Relaxed structures from a DFT study of Re on Ru's site at the coherent twin boundary on (10-12) in Ru (P63/mmc)

They can include metastable forms and reference structures, such as a clean host or a free molecule. Learned potentials proposed many of the starting structures, and made any amorphous part.

A guest at one site (ReRu263), relaxed in r2SCAN:
264
Lattice="8.1128 -6.3332 0 8.1128 6.3332 0 0 0 34.8499" pbc="T T T"
Ru 2.704 -0.398 0.459
Ru 5.408 -0.398 0.459
Ru 8.113 -0.398 0.458
Ru 10.817 -0.398 0.458
Ru 13.522 -0.398 0.459
Ru 8.113 5.936 0.459
Ru 5.408 -4.147 0.977
Ru 8.113 -4.146 0.978
Ru 10.817 -4.146 0.978
Ru 5.409 2.186 0.977
Ru 8.113 2.186 0.978
Ru 10.817 2.186 0.978
Ru 4.056 -2.139 2.014
Ru 6.76 -2.139 2.013
Ru 9.465 -2.14 2.014
Ru 12.17 -2.139 2.013
Ru 6.761 4.194 2.014
Ru 9.465 4.195 2.014
Ru 1.352 0.455 2.556
Ru 4.056 0.454 2.557
Ru 6.761 0.455 2.554
Ru 9.465 0.454 2.556
Ru 12.169 0.455 2.554
Ru 14.874 0.454 2.557
Ru 5.409 -3.862 3.61
Ru 8.113 -3.86 3.613
Ru 10.817 -3.86 3.613
Ru 5.408 2.472 3.61
Ru 8.114 2.473 3.613
Ru 10.816 2.473 3.613
Ru 2.704 -1.27 4.107
Ru 5.408 -1.273 4.107
Ru 8.116 -1.271 4.105
Ru 10.814 -1.271 4.105
Ru 13.522 -1.273 4.107
Ru 8.113 5.063 4.107
Ru 1.352 0.72 5.187
Ru 4.056 0.717 5.187
Ru 6.761 0.718 5.185
Ru 9.465 0.717 5.185
Ru 12.169 0.718 5.185
Ru 14.874 0.717 5.187
Ru 4.058 -3.033 5.711
Ru 6.761 -3.037 5.714
Ru 9.465 -3.033 5.718
Ru 12.169 -3.037 5.714
Ru 6.759 3.3 5.711
Ru 9.465 3.299 5.72
Ru 2.703 -1.036 6.687
Ru 5.407 -1.04 6.684
Ru 8.106 -1.032 6.694
Ru 10.824 -1.032 6.694
Ru 13.523 -1.04 6.684
Ru 8.114 5.298 6.687
Ru 8.114 -4.642 7.326
Ru 2.704 1.692 7.326
Ru 5.408 1.698 7.33
Ru 8.115 1.694 7.329
Ru 10.815 1.694 7.329
Ru 13.521 1.698 7.33
Ru 4.056 -2.746 8.64
Ru 6.759 -2.749 8.64
Ru 9.465 -2.75 8.64
Ru 12.171 -2.749 8.64
Ru 1.352 -0.16 8.64
Ru 4.058 -0.158 8.64
Ru 6.728 -0.156 8.64
Re 9.465 -0.164 8.64
Ru 12.202 -0.156 8.64
Ru 14.872 -0.158 8.64
Ru 6.761 3.588 8.64
Ru 9.465 3.584 8.64
Ru 5.408 1.698 9.949
Ru 8.115 1.694 9.95
Ru 10.815 1.694 9.95
Ru 13.521 1.698 9.949
Ru 8.114 -4.642 9.953
Ru 2.704 1.692 9.953
Ru 2.703 -1.036 10.592
Ru 5.407 -1.04 10.596
Ru 8.106 -1.032 10.586
Ru 10.824 -1.032 10.586
Ru 13.523 -1.04 10.596
Ru 8.114 5.298 10.592
Ru 4.058 -3.033 11.568
Ru 6.761 -3.037 11.565
Ru 9.465 -3.033 11.561
Ru 12.169 -3.037 11.565
Ru 6.759 3.3 11.568
Ru 9.465 3.299 11.559
Ru 1.352 0.72 12.093
Ru 4.056 0.717 12.092
Ru 6.761 0.718 12.094
Ru 9.465 0.717 12.094
Ru 12.169 0.718 12.094
Ru 14.874 0.717 12.092
Ru 2.704 -1.27 13.172
Ru 5.408 -1.273 13.172
Ru 8.116 -1.271 13.175
Ru 10.814 -1.271 13.175
Ru 13.522 -1.273 13.172
Ru 8.113 5.063 13.172
Ru 5.409 -3.862 13.669
Ru 8.113 -3.86 13.666
Ru 10.817 -3.86 13.666
Ru 5.408 2.472 13.669
Ru 8.114 2.473 13.666
Ru 10.816 2.473 13.666
Ru 1.352 0.455 14.723
Ru 4.056 0.454 14.723
Ru 6.761 0.455 14.726
Ru 9.465 0.454 14.723
Ru 12.169 0.455 14.726
Ru 14.874 0.454 14.723
Ru 4.056 -2.139 15.265
Ru 6.76 -2.139 15.266
Ru 9.465 -2.14 15.265
Ru 12.17 -2.139 15.266
Ru 6.761 4.194 15.265
Ru 9.465 4.195 15.265
Ru 5.408 -4.147 16.302
Ru 8.113 -4.146 16.302
Ru 10.817 -4.146 16.302
Ru 5.409 2.186 16.302
Ru 8.113 2.186 16.302
Ru 10.817 2.186 16.302
Ru 2.704 -0.398 16.82
Ru 5.408 -0.398 16.82
Ru 8.113 -0.398 16.821
Ru 10.817 -0.398 16.821
Ru 13.522 -0.398 16.82
Ru 8.113 5.936 16.82
Ru 4.056 -2.418 17.888
Ru 6.761 -2.418 17.888
Ru 9.465 -2.418 17.888
Ru 12.169 -2.418 17.888
Ru 6.761 3.915 17.888
Ru 9.465 3.914 17.889
Ru 6.761 -5.001 18.407
Ru 9.465 -5.002 18.407
Ru 4.056 1.332 18.407
Ru 6.761 1.331 18.407
Ru 9.465 1.332 18.407
Ru 12.169 1.331 18.407
Ru 2.705 -0.677 19.444
Ru 5.408 -0.677 19.444
Ru 8.113 -0.676 19.444
Ru 10.817 -0.676 19.444
Ru 13.521 -0.677 19.444
Ru 8.113 5.657 19.444
Ru 5.409 -3.27 19.984
Ru 8.113 -3.269 19.984
Ru 10.817 -3.269 19.984
Ru 5.408 3.063 19.984
Ru 8.113 3.064 19.984
Ru 10.817 3.064 19.984
Ru 1.352 1.045 21.042
Ru 4.056 1.045 21.042
Ru 6.761 1.045 21.042
Ru 9.465 1.045 21.042
Ru 12.169 1.045 21.042
Ru 14.874 1.045 21.042
Ru 4.057 -1.544 21.536
Ru 6.761 -1.544 21.536
Ru 9.465 -1.544 21.536
Ru 12.169 -1.544 21.536
Ru 6.761 4.789 21.536
Ru 9.465 4.789 21.536
Ru 5.408 -3.534 22.615
Ru 8.113 -3.534 22.614
Ru 10.817 -3.534 22.614
Ru 5.409 2.799 22.615
Ru 8.113 2.8 22.614
Ru 10.817 2.8 22.614
Ru 8.113 -6.115 23.146
Ru 2.705 0.218 23.146
Ru 5.408 0.218 23.146
Ru 8.113 0.218 23.146
Ru 10.817 0.218 23.146
Ru 13.522 0.218 23.146
Ru 4.056 -1.78 24.115
Ru 6.761 -1.779 24.114
Ru 9.465 -1.78 24.115
Ru 12.169 -1.779 24.114
Ru 6.761 4.554 24.115
Ru 9.465 4.554 24.114
Ru 6.761 -4.509 24.756
Ru 9.465 -4.508 24.755
Ru 4.056 1.825 24.756
Ru 6.761 1.825 24.755
Ru 9.465 1.824 24.755
Ru 12.169 1.825 24.755
Ru 5.409 -2.656 26.065
Ru 8.112 -2.656 26.065
Ru 10.818 -2.656 26.065
Ru 2.704 -0.067 26.065
Ru 5.408 -0.067 26.065
Ru 8.113 -0.067 26.065
Ru 10.817 -0.067 26.065
Ru 13.521 -0.067 26.065
Ru 5.409 3.677 26.065
Ru 8.113 3.677 26.065
Ru 10.817 3.677 26.065
Ru 8.113 6.266 26.065
Ru 6.761 -4.509 27.374
Ru 9.465 -4.508 27.374
Ru 4.056 1.825 27.374
Ru 6.761 1.825 27.374
Ru 9.465 1.824 27.374
Ru 12.169 1.825 27.374
Ru 4.056 -1.78 28.015
Ru 6.761 -1.779 28.015
Ru 9.465 -1.78 28.015
Ru 12.169 -1.779 28.015
Ru 6.761 4.554 28.015
Ru 9.465 4.554 28.015
Ru 8.113 -6.115 28.983
Ru 2.705 0.218 28.983
Ru 5.408 0.218 28.983
Ru 8.113 0.218 28.983
Ru 10.817 0.218 28.983
Ru 13.522 0.218 28.983
Ru 5.408 -3.534 29.514
Ru 8.113 -3.534 29.515
Ru 10.817 -3.534 29.515
Ru 5.409 2.799 29.514
Ru 8.113 2.8 29.515
Ru 10.817 2.8 29.515
Ru 4.057 -1.544 30.593
Ru 6.761 -1.544 30.593
Ru 9.465 -1.544 30.593
Ru 12.169 -1.544 30.593
Ru 6.761 4.789 30.593
Ru 9.465 4.789 30.593
Ru 1.352 1.045 31.087
Ru 4.056 1.045 31.087
Ru 6.761 1.045 31.087
Ru 9.465 1.045 31.087
Ru 12.169 1.045 31.087
Ru 14.874 1.045 31.087
Ru 5.409 -3.27 32.145
Ru 8.113 -3.269 32.145
Ru 10.817 -3.269 32.145
Ru 5.408 3.063 32.145
Ru 8.113 3.064 32.145
Ru 10.817 3.064 32.145
Ru 2.705 -0.677 32.685
Ru 5.408 -0.677 32.685
Ru 8.113 -0.676 32.685
Ru 10.817 -0.676 32.685
Ru 13.521 -0.677 32.685
Ru 8.113 5.657 32.685
Ru 6.761 -5.001 33.723
Ru 9.465 -5.002 33.722
Ru 4.056 1.332 33.723
Ru 6.761 1.331 33.722
Ru 9.465 1.332 33.722
Ru 12.169 1.331 33.722
Ru 4.056 -2.418 34.241
Ru 6.761 -2.418 34.241
Ru 9.465 -2.418 34.241
Ru 12.169 -2.418 34.241
Ru 6.761 3.915 34.241
Ru 9.465 3.914 34.24

A guest at one site (ReRu263), relaxed in r2SCAN:
264
Lattice="8.1128 -6.3332 0 8.1128 6.3332 0 0 0 34.8499" pbc="T T T"
Ru 2.704 -0.398 0.461
Ru 5.409 -0.398 0.461
Ru 8.113 -0.398 0.461
Ru 10.817 -0.398 0.461
Ru 13.521 -0.398 0.461
Ru 8.113 5.935 0.461
Ru 5.408 -4.147 0.979
Ru 8.112 -4.147 0.98
Ru 10.817 -4.147 0.98
Ru 5.409 2.186 0.979
Ru 8.113 2.186 0.98
Ru 10.817 2.186 0.98
Ru 4.057 -2.139 2.017
Ru 6.762 -2.138 2.017
Ru 9.465 -2.14 2.018
Ru 12.168 -2.138 2.017
Ru 6.76 4.194 2.017
Ru 9.465 4.195 2.017
Ru 1.352 0.455 2.559
Ru 4.056 0.453 2.558
Ru 6.761 0.455 2.558
Ru 9.465 0.453 2.559
Ru 12.169 0.455 2.558
Ru 14.874 0.453 2.558
Ru 5.407 -3.862 3.615
Ru 8.112 -3.86 3.614
Ru 10.818 -3.86 3.614
Ru 5.41 2.472 3.615
Ru 8.113 2.472 3.616
Ru 10.817 2.472 3.616
Ru 2.704 -1.271 4.11
Ru 5.41 -1.272 4.11
Ru 8.113 -1.27 4.113
Ru 10.817 -1.27 4.113
Ru 13.52 -1.272 4.11
Ru 8.113 5.062 4.11
Ru 1.352 0.722 5.192
Ru 4.057 0.717 5.184
Ru 6.759 0.721 5.187
Ru 9.465 0.718 5.19
Ru 12.171 0.721 5.187
Ru 14.873 0.717 5.184
Ru 4.057 -3.033 5.721
Ru 6.76 -3.036 5.716
Ru 9.465 -3.028 5.727
Ru 12.17 -3.036 5.716
Ru 6.76 3.3 5.721
Ru 9.465 3.298 5.717
Ru 2.704 -1.039 6.689
Ru 5.411 -1.037 6.689
Ru 8.107 -1.04 6.695
Ru 10.823 -1.04 6.695
Ru 13.519 -1.037 6.689
Ru 8.113 5.295 6.689
Ru 8.111 -4.643 7.325
Ru 2.706 1.69 7.325
Ru 5.405 1.695 7.329
Ru 8.115 1.698 7.328
Ru 10.815 1.698 7.328
Ru 13.525 1.695 7.329
Re 9.465 -2.754 8.64
Ru 4.052 -2.746 8.64
Ru 6.778 -2.732 8.64
Ru 12.152 -2.732 8.64
Ru 1.352 -0.157 8.64
Ru 4.056 -0.162 8.64
Ru 9.465 -0.158 8.64
Ru 14.874 -0.162 8.64
Ru 6.759 -0.146 8.64
Ru 12.171 -0.146 8.64
Ru 6.765 3.587 8.64
Ru 9.465 3.588 8.64
Ru 5.405 1.695 9.95
Ru 13.525 1.695 9.95
Ru 8.111 -4.643 9.954
Ru 2.706 1.69 9.954
Ru 8.115 1.698 9.951
Ru 10.815 1.698 9.951
Ru 2.704 -1.039 10.59
Ru 5.411 -1.037 10.59
Ru 8.107 -1.04 10.584
Ru 10.823 -1.04 10.584
Ru 13.519 -1.037 10.59
Ru 8.113 5.295 10.59
Ru 4.057 -3.033 11.558
Ru 6.76 -3.036 11.563
Ru 9.465 -3.028 11.552
Ru 12.17 -3.036 11.563
Ru 6.76 3.3 11.558
Ru 9.465 3.298 11.563
Ru 1.352 0.722 12.087
Ru 4.057 0.717 12.095
Ru 6.759 0.721 12.092
Ru 9.465 0.718 12.089
Ru 12.171 0.721 12.092
Ru 14.873 0.717 12.095
Ru 2.704 -1.271 13.17
Ru 5.41 -1.272 13.17
Ru 8.113 -1.27 13.166
Ru 10.817 -1.27 13.166
Ru 13.52 -1.272 13.17
Ru 8.113 5.062 13.17
Ru 5.407 -3.862 13.664
Ru 8.112 -3.86 13.665
Ru 10.818 -3.86 13.665
Ru 5.41 2.472 13.664
Ru 8.113 2.472 13.663
Ru 10.817 2.472 13.663
Ru 1.352 0.455 14.72
Ru 4.056 0.453 14.721
Ru 6.761 0.455 14.721
Ru 9.465 0.453 14.72
Ru 12.169 0.455 14.721
Ru 14.874 0.453 14.721
Ru 4.057 -2.139 15.262
Ru 6.762 -2.138 15.262
Ru 9.465 -2.14 15.261
Ru 12.168 -2.138 15.262
Ru 6.76 4.194 15.262
Ru 9.465 4.195 15.263
Ru 5.408 -4.147 16.3
Ru 8.112 -4.147 16.3
Ru 10.817 -4.147 16.3
Ru 5.409 2.186 16.3
Ru 8.113 2.186 16.299
Ru 10.817 2.186 16.299
Ru 2.704 -0.398 16.818
Ru 5.409 -0.398 16.818
Ru 8.113 -0.398 16.818
Ru 10.817 -0.398 16.818
Ru 13.521 -0.398 16.818
Ru 8.113 5.935 16.818
Ru 4.056 -2.419 17.886
Ru 6.761 -2.418 17.885
Ru 9.465 -2.418 17.885
Ru 12.169 -2.418 17.885
Ru 6.761 3.915 17.886
Ru 9.465 3.915 17.886
Ru 6.761 -5.002 18.405
Ru 9.465 -5.002 18.404
Ru 4.056 1.331 18.405
Ru 6.761 1.331 18.405
Ru 9.465 1.331 18.406
Ru 12.169 1.331 18.405
Ru 2.704 -0.677 19.442
Ru 5.408 -0.677 19.442
Ru 8.113 -0.677 19.441
Ru 10.817 -0.677 19.441
Ru 13.522 -0.677 19.442
Ru 8.113 5.656 19.442
Ru 5.409 -3.27 19.983
Ru 8.113 -3.27 19.982
Ru 10.817 -3.27 19.982
Ru 5.408 3.063 19.983
Ru 8.113 3.063 19.983
Ru 10.817 3.063 19.983
Ru 1.352 1.044 21.041
Ru 4.056 1.045 21.04
Ru 6.761 1.044 21.04
Ru 9.465 1.045 21.04
Ru 12.169 1.044 21.04
Ru 14.874 1.045 21.04
Ru 4.056 -1.545 21.535
Ru 6.761 -1.544 21.535
Ru 9.465 -1.544 21.535
Ru 12.169 -1.544 21.535
Ru 6.761 4.789 21.535
Ru 9.465 4.789 21.535
Ru 5.409 -3.534 22.614
Ru 8.113 -3.534 22.613
Ru 10.817 -3.534 22.613
Ru 5.409 2.799 22.614
Ru 8.113 2.799 22.614
Ru 10.817 2.799 22.614
Ru 8.113 -6.115 23.145
Ru 2.704 0.218 23.145
Ru 5.409 0.218 23.145
Ru 8.113 0.218 23.145
Ru 10.817 0.218 23.145
Ru 13.521 0.218 23.145
Ru 4.056 -1.78 24.114
Ru 6.761 -1.78 24.114
Ru 9.465 -1.78 24.114
Ru 12.169 -1.78 24.114
Ru 6.761 4.553 24.114
Ru 9.465 4.553 24.114
Ru 6.761 -4.509 24.755
Ru 9.465 -4.509 24.755
Ru 4.056 1.825 24.755
Ru 6.761 1.824 24.755
Ru 9.465 1.825 24.755
Ru 12.169 1.824 24.755
Ru 5.409 -2.656 26.065
Ru 8.113 -2.656 26.065
Ru 10.817 -2.656 26.065
Ru 2.704 -0.067 26.065
Ru 5.409 -0.067 26.065
Ru 8.113 -0.067 26.065
Ru 10.817 -0.067 26.065
Ru 13.521 -0.067 26.065
Ru 5.409 3.677 26.065
Ru 8.113 3.677 26.065
Ru 10.817 3.677 26.065
Ru 8.113 6.266 26.065
Ru 6.761 -4.509 27.374
Ru 9.465 -4.509 27.374
Ru 4.056 1.825 27.374
Ru 6.761 1.824 27.374
Ru 9.465 1.825 27.374
Ru 12.169 1.824 27.374
Ru 4.056 -1.78 28.015
Ru 6.761 -1.78 28.015
Ru 9.465 -1.78 28.015
Ru 12.169 -1.78 28.015
Ru 6.761 4.553 28.015
Ru 9.465 4.553 28.015
Ru 8.113 -6.115 28.984
Ru 2.704 0.218 28.984
Ru 5.409 0.218 28.984
Ru 8.113 0.218 28.984
Ru 10.817 0.218 28.984
Ru 13.521 0.218 28.984
Ru 5.409 -3.534 29.516
Ru 8.113 -3.534 29.516
Ru 10.817 -3.534 29.516
Ru 5.409 2.799 29.516
Ru 8.113 2.799 29.516
Ru 10.817 2.799 29.516
Ru 4.056 -1.545 30.594
Ru 6.761 -1.544 30.594
Ru 9.465 -1.544 30.594
Ru 12.169 -1.544 30.594
Ru 6.761 4.789 30.594
Ru 9.465 4.789 30.594
Ru 1.352 1.044 31.089
Ru 4.056 1.045 31.089
Ru 6.761 1.044 31.089
Ru 9.465 1.045 31.089
Ru 12.169 1.044 31.089
Ru 14.874 1.045 31.089
Ru 5.409 -3.27 32.146
Ru 8.113 -3.27 32.147
Ru 10.817 -3.27 32.147
Ru 5.408 3.063 32.146
Ru 8.113 3.063 32.146
Ru 10.817 3.063 32.146
Ru 2.704 -0.677 32.687
Ru 5.408 -0.677 32.687
Ru 8.113 -0.677 32.688
Ru 10.817 -0.677 32.688
Ru 13.522 -0.677 32.687
Ru 8.113 5.656 32.687
Ru 6.761 -5.002 33.724
Ru 9.465 -5.002 33.725
Ru 4.056 1.331 33.724
Ru 6.761 1.331 33.725
Ru 9.465 1.331 33.723
Ru 12.169 1.331 33.725
Ru 4.056 -2.419 34.244
Ru 6.761 -2.418 34.244
Ru 9.465 -2.418 34.244
Ru 12.169 -2.418 34.244
Ru 6.761 3.915 34.244
Ru 9.465 3.915 34.243

A guest at one site (ReRu263), relaxed in r2SCAN:
264
Lattice="8.1128 -6.3332 0 8.1128 6.3332 0 0 0 34.8499" pbc="T T T"
Ru 2.705 -0.397 0.458
Ru 5.409 -0.398 0.458
Ru 8.113 -0.397 0.458
Ru 10.817 -0.398 0.458
Ru 13.521 -0.397 0.458
Ru 8.113 5.935 0.459
Ru 5.409 -4.145 0.976
Ru 8.113 -4.147 0.979
Ru 10.817 -4.145 0.976
Ru 5.408 2.186 0.978
Ru 8.113 2.188 0.978
Ru 10.818 2.186 0.978
Ru 4.056 -2.14 2.013
Ru 6.76 -2.138 2.016
Ru 9.465 -2.138 2.016
Ru 12.17 -2.14 2.013
Ru 6.761 4.195 2.016
Ru 9.465 4.195 2.016
Ru 1.35 0.453 2.554
Ru 4.057 0.451 2.557
Ru 6.76 0.455 2.555
Ru 9.466 0.455 2.555
Ru 12.168 0.451 2.557
Ru 14.876 0.453 2.554
Ru 5.409 -3.861 3.613
Ru 8.113 -3.86 3.613
Ru 10.817 -3.861 3.613
Ru 5.407 2.473 3.614
Ru 8.113 2.473 3.611
Ru 10.818 2.473 3.614
Ru 2.705 -1.276 4.106
Ru 5.405 -1.267 4.104
Ru 8.113 -1.273 4.109
Ru 10.82 -1.267 4.104
Ru 13.521 -1.276 4.106
Ru 8.113 5.066 4.112
Ru 1.352 0.72 5.19
Ru 4.055 0.718 5.187
Ru 6.762 0.717 5.186
Ru 9.464 0.717 5.186
Ru 12.171 0.718 5.187
Ru 14.873 0.72 5.19
Ru 4.057 -3.034 5.72
Ru 6.762 -3.029 5.721
Ru 9.464 -3.029 5.721
Ru 12.169 -3.034 5.72
Ru 6.759 3.296 5.714
Ru 9.466 3.296 5.714
Ru 2.706 -1.039 6.686
Ru 5.407 -1.032 6.69
Ru 8.113 -1.028 6.686
Ru 10.818 -1.032 6.69
Ru 13.519 -1.039 6.686
Ru 8.113 5.293 6.693
Re 8.113 -4.628 7.328
Ru 2.71 1.686 7.333
Ru 5.413 1.691 7.329
Ru 8.113 1.696 7.328
Ru 10.812 1.691 7.329
Ru 13.515 1.686 7.333
Ru 4.05 -2.753 8.636
Ru 6.753 -2.757 8.637
Ru 9.472 -2.757 8.637
Ru 12.175 -2.753 8.636
Ru 1.362 -0.16 8.638
Ru 4.048 -0.163 8.643
Ru 6.769 -0.161 8.64
Ru 9.457 -0.161 8.64
Ru 12.177 -0.163 8.643
Ru 14.864 -0.16 8.638
Ru 6.764 3.581 8.643
Ru 9.462 3.581 8.643
Ru 2.704 1.697 9.95
Ru 5.41 1.692 9.95
Ru 8.113 1.692 9.95
Ru 10.816 1.692 9.95
Ru 13.521 1.697 9.95
Ru 8.113 -4.642 9.953
Ru 2.706 -1.037 10.6
Ru 5.408 -1.032 10.594
Ru 8.113 -1.04 10.592
Ru 10.818 -1.032 10.594
Ru 13.52 -1.037 10.6
Ru 8.113 5.305 10.589
Ru 4.057 -3.034 11.561
Ru 6.759 -3.033 11.561
Ru 9.467 -3.033 11.561
Ru 12.169 -3.034 11.561
Ru 6.763 3.301 11.559
Ru 9.463 3.301 11.559
Ru 1.355 0.716 12.094
Ru 4.058 0.718 12.091
Ru 6.761 0.718 12.093
Ru 9.464 0.718 12.093
Ru 12.167 0.718 12.091
Ru 14.871 0.716 12.094
Ru 2.704 -1.271 13.173
Ru 5.409 -1.27 13.173
Ru 8.113 -1.272 13.171
Ru 10.817 -1.27 13.173
Ru 13.522 -1.271 13.173
Ru 8.113 5.061 13.172
Ru 5.408 -3.859 13.666
Ru 8.113 -3.862 13.666
Ru 10.818 -3.859 13.666
Ru 5.409 2.474 13.665
Ru 8.113 2.475 13.665
Ru 10.817 2.474 13.665
Ru 1.353 0.455 14.724
Ru 4.057 0.454 14.723
Ru 6.761 0.455 14.723
Ru 9.465 0.455 14.723
Ru 12.169 0.454 14.723
Ru 14.873 0.455 14.724
Ru 4.057 -2.139 15.264
Ru 6.761 -2.139 15.264
Ru 9.465 -2.139 15.264
Ru 12.169 -2.139 15.264
Ru 6.761 4.195 15.264
Ru 9.465 4.195 15.264
Ru 5.409 -4.147 16.302
Ru 8.113 -4.146 16.301
Ru 10.817 -4.147 16.302
Ru 5.409 2.187 16.301
Ru 8.113 2.186 16.301
Ru 10.817 2.187 16.301
Ru 2.704 -0.397 16.82
Ru 5.408 -0.397 16.821
Ru 8.113 -0.398 16.821
Ru 10.817 -0.397 16.821
Ru 13.522 -0.397 16.82
Ru 8.113 5.936 16.821
Ru 4.056 -2.417 17.887
Ru 6.761 -2.417 17.887
Ru 9.465 -2.417 17.887
Ru 12.169 -2.417 17.887
Ru 6.761 3.916 17.887
Ru 9.465 3.916 17.887
Ru 6.761 -5.001 18.406
Ru 9.465 -5.001 18.406
Ru 4.057 1.332 18.406
Ru 6.761 1.331 18.406
Ru 9.465 1.331 18.406
Ru 12.169 1.332 18.406
Ru 2.704 -0.676 19.443
Ru 5.409 -0.676 19.443
Ru 8.113 -0.676 19.443
Ru 10.817 -0.676 19.443
Ru 13.522 -0.676 19.443
Ru 8.113 5.657 19.443
Ru 5.408 -3.269 19.984
Ru 8.113 -3.27 19.984
Ru 10.817 -3.269 19.984
Ru 5.409 3.064 19.984
Ru 8.113 3.064 19.984
Ru 10.817 3.064 19.984
Ru 1.352 1.045 21.041
Ru 4.056 1.045 21.041
Ru 6.761 1.045 21.042
Ru 9.465 1.045 21.042
Ru 12.169 1.045 21.041
Ru 14.873 1.045 21.041
Ru 4.056 -1.544 21.536
Ru 6.761 -1.544 21.535
Ru 9.465 -1.544 21.535
Ru 12.169 -1.544 21.536
Ru 6.761 4.789 21.536
Ru 9.465 4.789 21.536
Ru 5.409 -3.534 22.614
Ru 8.113 -3.534 22.614
Ru 10.817 -3.534 22.614
Ru 5.409 2.799 22.614
Ru 8.113 2.799 22.614
Ru 10.817 2.799 22.614
Ru 8.113 -6.115 23.146
Ru 2.704 0.218 23.146
Ru 5.409 0.218 23.146
Ru 8.113 0.218 23.146
Ru 10.817 0.218 23.146
Ru 13.521 0.218 23.146
Ru 4.056 -1.779 24.114
Ru 6.761 -1.779 24.114
Ru 9.465 -1.779 24.114
Ru 12.169 -1.779 24.114
Ru 6.761 4.554 24.114
Ru 9.465 4.554 24.114
Ru 6.761 -4.508 24.755
Ru 9.465 -4.508 24.755
Ru 4.056 1.825 24.755
Ru 6.761 1.825 24.755
Ru 9.465 1.825 24.755
Ru 12.169 1.825 24.755
Ru 5.409 -2.656 26.064
Ru 8.113 -2.656 26.065
Ru 10.817 -2.656 26.064
Ru 2.704 -0.067 26.064
Ru 5.409 -0.067 26.064
Ru 8.113 -0.067 26.064
Ru 10.817 -0.067 26.064
Ru 13.521 -0.067 26.064
Ru 5.409 3.677 26.065
Ru 8.113 3.677 26.065
Ru 10.817 3.677 26.065
Ru 8.113 6.266 26.064
Ru 6.761 -4.508 27.374
Ru 9.465 -4.508 27.374
Ru 4.056 1.825 27.374
Ru 6.761 1.825 27.374
Ru 9.465 1.825 27.374
Ru 12.169 1.825 27.374
Ru 4.056 -1.779 28.015
Ru 6.761 -1.779 28.015
Ru 9.465 -1.779 28.015
Ru 12.169 -1.779 28.015
Ru 6.761 4.554 28.015
Ru 9.465 4.554 28.015
Ru 8.113 -6.115 28.983
Ru 2.704 0.218 28.983
Ru 5.408 0.218 28.983
Ru 8.113 0.219 28.983
Ru 10.817 0.218 28.983
Ru 13.521 0.218 28.983
Ru 5.409 -3.533 29.515
Ru 8.113 -3.534 29.515
Ru 10.817 -3.533 29.515
Ru 5.409 2.799 29.515
Ru 8.113 2.8 29.515
Ru 10.817 2.799 29.515
Ru 4.056 -1.544 30.593
Ru 6.761 -1.544 30.593
Ru 9.465 -1.544 30.593
Ru 12.169 -1.544 30.593
Ru 6.761 4.789 30.593
Ru 9.465 4.789 30.593
Ru 1.352 1.045 31.087
Ru 4.057 1.045 31.087
Ru 6.76 1.045 31.087
Ru 9.465 1.045 31.087
Ru 12.169 1.045 31.087
Ru 14.873 1.045 31.087
Ru 5.409 -3.269 32.145
Ru 8.113 -3.269 32.145
Ru 10.817 -3.269 32.145
Ru 5.409 3.064 32.145
Ru 8.113 3.063 32.145
Ru 10.817 3.064 32.145
Ru 2.704 -0.676 32.685
Ru 5.409 -0.677 32.685
Ru 8.113 -0.677 32.685
Ru 10.817 -0.677 32.685
Ru 13.522 -0.676 32.685
Ru 8.113 5.656 32.685
Ru 6.761 -5.002 33.723
Ru 9.465 -5.002 33.723
Ru 4.056 1.331 33.723
Ru 6.761 1.332 33.723
Ru 9.465 1.332 33.723
Ru 12.169 1.331 33.723
Ru 4.056 -2.418 34.242
Ru 6.761 -2.418 34.242
Ru 9.465 -2.418 34.242
Ru 12.169 -2.418 34.242
Ru 6.761 3.916 34.242
Ru 9.465 3.916 34.242
